Relaxed surfaces of N2InGa (P-4m2)

Miller indices refer to the conventional cell with roughly a = 3.3 Å, c = 28.6 Å. A slab's termination, or an adsorbate's site, needn't be the most stable one. Unless it was free, the lattice is the bulk crystal's, which may come from another functional.

A (100) slab (24 Ga, 24 In and 48 N atoms), relaxed in r2SCAN with the first 48 atoms held:
96
Lattice="3.3428 0 0 0 28.7001 0 0 0 26.04" pbc="T T F"
N 0 0 10.513
In 1.671 1.333 10.513
N 0 5.332 10.513
In 1.671 6.664 10.513
N 0 10.118 10.513
Ga 1.671 11.175 10.513
N 0 14.35 10.513
Ga 1.671 15.408 10.513
N 0 18.582 10.513
Ga 1.671 19.643 10.513
N 0 23.368 10.513
In 1.671 24.701 10.513
N 1.671 2.666 12.184
In 0 3.999 12.184
N 1.671 8.007 12.184
Ga 0 9.057 12.184
N 1.671 12.234 12.184
Ga 0 13.292 12.184
N 1.671 16.467 12.184
Ga 0 17.525 12.184
N 1.671 20.693 12.184
In 0 22.036 12.184
N 1.671 26.034 12.184
In 0 27.367 12.184
N 0 0 13.856
In 1.671 1.333 13.856
N 0 5.332 13.856
In 1.671 6.664 13.856
N 0 10.118 13.856
Ga 1.671 11.175 13.856
N 0 14.35 13.856
Ga 1.671 15.408 13.856
N 0 18.582 13.856
Ga 1.671 19.643 13.856
N 0 23.368 13.856
In 1.671 24.701 13.856
N 1.671 2.666 15.527
In 0 3.999 15.527
N 1.671 8.007 15.527
Ga 0 9.057 15.527
N 1.671 12.234 15.527
Ga 0 13.292 15.527
N 1.671 16.467 15.527
Ga 0 17.525 15.527
N 1.671 20.693 15.527
In 0 22.036 15.527
N 1.671 26.034 15.527
In 0 27.367 15.527
N 0 5.335 6.994
N 0 23.353 7.004
N 0 28.692 7
In 1.671 6.496 7.231
N 0 10.147 7.249
In 1.671 1.152 7.257
N 0 14.375 7.261
N 0 18.622 7.272
In 1.671 24.516 7.254
Ga 1.671 10.952 7.455
Ga 1.671 15.183 7.456
Ga 1.671 19.432 7.494
In 0 4.031 8.706
In 0 22.087 8.736
In 0 27.391 8.71
N 1.671 2.682 8.759
N 1.671 7.989 8.786
Ga 0 9.019 8.841
N 1.671 26.043 8.758
N 1.671 12.26 8.883
Ga 0 13.274 8.865
N 1.671 16.493 8.882
Ga 0 17.507 8.866
N 1.671 20.765 8.885
N 0 18.618 17.15
N 0 10.138 17.162
Ga 1.671 11.156 17.176
N 0 14.379 17.156
Ga 1.671 15.396 17.179
Ga 1.671 19.647 17.192
N 0 0.007 17.28
In 1.671 1.352 17.325
N 0 5.327 17.289
In 1.671 6.663 17.308
N 0 23.388 17.274
In 1.671 24.731 17.328
Ga 0 8.874 18.636
Ga 0 13.069 18.581
Ga 0 17.315 18.577
In 0 21.826 18.735
In 0 3.798 18.795
N 1.671 12.261 18.777
N 1.671 16.502 18.777
N 1.671 20.658 18.838
In 0 27.184 18.788
N 1.671 8.084 18.942
N 1.671 2.642 19.047
N 1.671 26.025 19.045

A (001) slab (12 Ga, 12 In and 24 N atoms), relaxed in r2SCAN:
48
Lattice="4.7275 0 0 0 4.7275 0 0 0 43.0401" pbc="T T F"
N 0 0 7.14
In 1.078 1.078 8.503
In 3.649 3.649 8.503
N 2.364 0 9.848
N 0 2.364 9.848
In 3.544 1.184 11.188
In 1.184 3.544 11.188
N 0 0 12.52
N 2.364 2.364 12.517
In 1.181 1.181 13.852
In 3.547 3.547 13.852
N 2.364 0 15.192
N 0 2.364 15.192
Ga 3.546 1.182 16.242
Ga 1.182 3.546 16.242
N 0 0 17.299
N 2.364 2.364 17.299
Ga 1.182 1.182 18.354
Ga 3.546 3.546 18.354
N 2.364 0 19.409
N 0 2.364 19.409
Ga 3.546 1.182 20.465
Ga 1.182 3.546 20.465
N 0 0 21.52
N 2.364 2.364 21.52
Ga 1.182 1.182 22.575
Ga 3.546 3.546 22.575
N 2.364 0 23.631
N 0 2.364 23.631
Ga 3.546 1.182 24.686
Ga 1.182 3.546 24.686
N 0 0 25.741
N 2.364 2.364 25.741
Ga 1.182 1.182 26.798
Ga 3.546 3.546 26.798
N 2.364 0 27.849
N 0 2.364 27.849
In 3.545 1.183 29.188
In 1.183 3.545 29.188
N 0 0 30.523
N 2.364 2.364 30.52
In 1.18 1.18 31.852
In 3.547 3.547 31.852
N 2.364 0 33.192
N 0 2.364 33.192
In 3.442 1.285 34.537
In 1.285 3.442 34.537
N 2.364 2.364 35.9

A (101) slab (24 Ga, 24 In and 48 N atoms), relaxed in r2SCAN with the first 36 atoms held:
96
Lattice="3.3428 0 0 0 28.8941 0 0 0 27.3076" pbc="T T F"
N 0 28.121 11.224
In 1.671 0.551 11.379
N 1.671 15.776 11.469
Ga 0 16.828 11.592
N 0 4.523 11.841
In 1.671 5.846 11.995
N 1.671 19.974 11.958
In 0 21.308 12.114
N 0 9.276 12.395
Ga 1.671 10.326 12.517
N 1.671 25.279 12.576
In 0 26.603 12.73
N 0 13.48 12.884
Ga 1.671 14.531 13.007
N 1.671 1.682 13.193
In 0 3.006 13.347
N 0 17.684 13.374
Ga 1.671 18.737 13.497
N 1.671 6.986 13.811
Ga 0 8.03 13.932
N 0 22.437 13.928
In 1.671 23.761 14.082
N 1.671 11.185 14.3
Ga 0 12.236 14.422
N 0 27.734 14.545
In 1.671 0.164 14.699
N 1.671 15.389 14.79
Ga 0 16.441 14.912
N 0 4.136 15.162
In 1.671 5.459 15.316
N 1.671 19.588 15.279
In 0 20.921 15.434
N 0 8.89 15.715
Ga 1.671 9.939 15.838
N 1.671 24.892 15.896
In 0 26.216 16.051
N 1.671 7.908 7.141
N 0 23.219 7.136
Ga 0 8.617 7.546
In 1.671 24.33 7.506
N 0 28.562 7.74
N 1.671 11.939 7.812
In 1.671 0.79 8.136
Ga 0 12.713 8.083
N 1.671 16.175 8.27
N 0 4.913 8.401
In 1.671 6.176 8.435
Ga 0 16.968 8.567
In 0 21.652 8.608
N 1.671 20.415 8.759
N 0 9.666 9.192
N 1.671 25.711 9.156
Ga 1.671 10.657 9.278
In 0 27.047 9.257
N 0 13.863 9.648
Ga 1.671 14.879 9.708
N 1.671 2.097 9.835
In 0 3.47 9.888
N 0 18.11 10.123
Ga 1.671 19.174 10.16
N 1.671 7.319 10.459
Ga 0 8.326 10.637
N 0 22.835 10.581
In 1.671 24.152 10.715
N 1.671 11.576 11.047
Ga 0 12.6 11.149
N 0 13.095 16.176
Ga 1.671 14.128 16.245
N 1.671 1.256 16.621
In 0 2.593 16.682
N 0 17.323 16.674
Ga 1.671 18.355 16.744
N 1.671 6.563 17.205
Ga 0 7.63 17.237
N 0 22.077 17.312
In 1.671 23.423 17.512
N 1.671 10.835 17.587
Ga 0 11.85 17.697
N 1.671 15.029 18.015
N 0 27.295 17.994
Ga 0 16.018 18.146
In 1.671 28.611 18.2
In 1.671 5.023 18.645
N 1.671 19.253 18.595
N 0 3.744 18.716
In 0 20.546 18.733
Ga 1.671 9.38 18.851
N 0 8.536 18.969
Ga 1.671 13.583 19.301
In 0 25.605 19.31
N 0 12.761 19.42
N 1.671 24.412 19.423
Ga 1.671 17.719 19.772
N 0 16.911 19.894
In 0 1.97 19.961
N 1.671 0.807 20.071

A (201) slab (42 Ga, 42 In and 84 N atoms), relaxed in r2SCAN with the first 67 atoms held:
168
Lattice="3.3428 0 0 0 57.4974 0 0 0 27.3013" pbc="T T F"
N 0 14.131 11.341
Ga 1.671 15.188 11.403
N 1.671 44.993 11.465
Ga 0 46.05 11.526
N 0 18.357 11.588
Ga 1.671 19.415 11.649
N 1.671 49.213 11.71
In 0 50.553 11.788
N 0 23.134 11.866
In 1.671 24.465 11.943
N 1.671 54.544 12.021
In 0 55.875 12.098
N 0 28.457 12.176
N 1.671 2.37 12.331
In 1.671 29.788 12.253
In 0 3.701 12.408
N 0 33.78 12.486
N 1.671 7.702 12.641
In 1.671 35.11 12.563
Ga 0 8.75 12.702
N 0 38.558 12.764
Ga 1.671 39.613 12.825
N 1.671 11.921 12.887
Ga 0 12.978 12.949
N 0 42.783 13.01
N 1.671 16.147 13.133
Ga 1.671 43.84 13.072
Ga 0 17.204 13.195
N 0 47.008 13.256
Ga 1.671 48.067 13.318
N 1.671 20.367 13.379
In 0 21.707 13.457
N 0 51.785 13.534
In 1.671 53.116 13.612
N 1.671 25.698 13.689
In 0 27.029 13.767
N 0 57.109 13.844
In 1.671 0.942 13.922
N 1.671 31.022 13.999
In 0 32.353 14.077
N 0 4.935 14.154
In 1.671 6.264 14.232
N 1.671 36.353 14.31
N 0 9.712 14.433
Ga 0 37.402 14.371
Ga 1.671 10.767 14.494
N 1.671 40.573 14.556
Ga 0 41.629 14.617
N 0 13.937 14.679
Ga 1.671 14.994 14.74
N 1.671 44.799 14.802
N 0 18.162 14.925
Ga 0 45.856 14.863
Ga 1.671 19.221 14.986
N 1.671 49.018 15.047
In 0 50.359 15.126
N 0 22.94 15.203
In 1.671 24.27 15.28
N 1.671 54.35 15.358
In 0 55.681 15.435
N 0 28.263 15.513
In 1.671 29.594 15.59
N 1.671 2.176 15.668
In 0 3.507 15.745
N 0 33.586 15.823
In 1.671 34.916 15.9
N 1.671 7.507 15.978
N 0 0.029 6.952
In 1.671 1.156 7.275
N 0 5.367 7.261
In 1.671 6.501 7.589
N 0 10.107 7.862
Ga 1.671 10.89 8.122
N 0 14.315 8.117
Ga 1.671 15.106 8.352
N 0 18.591 8.358
N 0 23.331 8.365
Ga 1.671 19.38 8.622
In 0 56.092 8.555
In 1.671 24.475 8.677
N 0 28.656 8.672
N 1.671 54.864 8.755
N 1.671 2.602 8.858
In 0 3.933 8.869
In 1.671 29.805 8.987
N 0 33.987 8.973
N 1.671 7.866 9.265
In 1.671 35.14 9.274
Ga 0 8.879 9.381
N 0 38.771 9.505
N 1.671 12.107 9.632
Ga 0 13.114 9.655
N 0 42.962 9.743
N 1.671 16.363 9.833
Ga 1.671 39.573 9.757
Ga 0 17.372 9.876
In 0 21.955 10.01
Ga 1.671 43.77 9.98
N 0 47.206 9.968
N 1.671 20.636 10.091
In 1.671 53.302 10.133
Ga 1.671 48.003 10.236
N 1.671 25.908 10.281
In 0 27.254 10.289
N 0 52.043 10.31
In 1.671 1.157 10.533
N 0 57.322 10.458
N 1.671 31.233 10.586
In 0 32.59 10.601
N 0 5.087 10.754
In 1.671 6.412 10.893
N 1.671 36.528 10.919
Ga 0 37.563 11.031
N 0 9.879 11.117
Ga 1.671 10.921 11.212
N 1.671 40.784 11.263
Ga 0 41.807 11.301
Ga 0 8.53 15.988
N 0 38.37 16.069
Ga 1.671 39.397 16.143
N 1.671 11.735 16.175
Ga 0 12.767 16.218
N 0 42.615 16.308
N 1.671 15.962 16.417
Ga 1.671 43.636 16.389
Ga 0 16.993 16.461
N 0 46.848 16.549
Ga 1.671 47.879 16.648
N 1.671 20.232 16.676
In 0 21.558 16.834
In 0 26.782 17.034
N 0 51.604 16.955
In 1.671 52.943 17.076
N 1.671 25.499 17.161
In 0 31.96 17.251
N 0 56.919 17.268
In 1.671 0.759 17.383
N 1.671 30.768 17.403
Ga 0 36.995 17.442
N 0 4.733 17.585
In 1.671 6.06 17.681
N 0 9.542 17.687
N 1.671 36.174 17.673
Ga 0 41.229 17.653
Ga 1.671 10.547 17.761
N 1.671 40.403 17.803
N 0 13.773 17.916
Ga 0 45.469 17.897
Ga 1.671 14.778 18.006
N 0 18.012 18.143
N 1.671 44.638 18.051
Ga 1.671 19.023 18.246
In 0 49.96 18.318
N 1.671 48.783 18.353
N 0 22.77 18.699
In 0 55.31 18.683
In 1.671 24.114 18.887
N 1.671 54.136 18.868
In 0 3.114 18.998
Ga 0 8.211 19.102
N 1.671 1.947 19.182
Ga 0 12.382 19.267
N 1.671 7.41 19.377
N 1.671 11.57 19.42
Ga 0 16.63 19.501
N 1.671 15.812 19.655
N 1.671 19.877 19.991
In 0 21.04 19.988
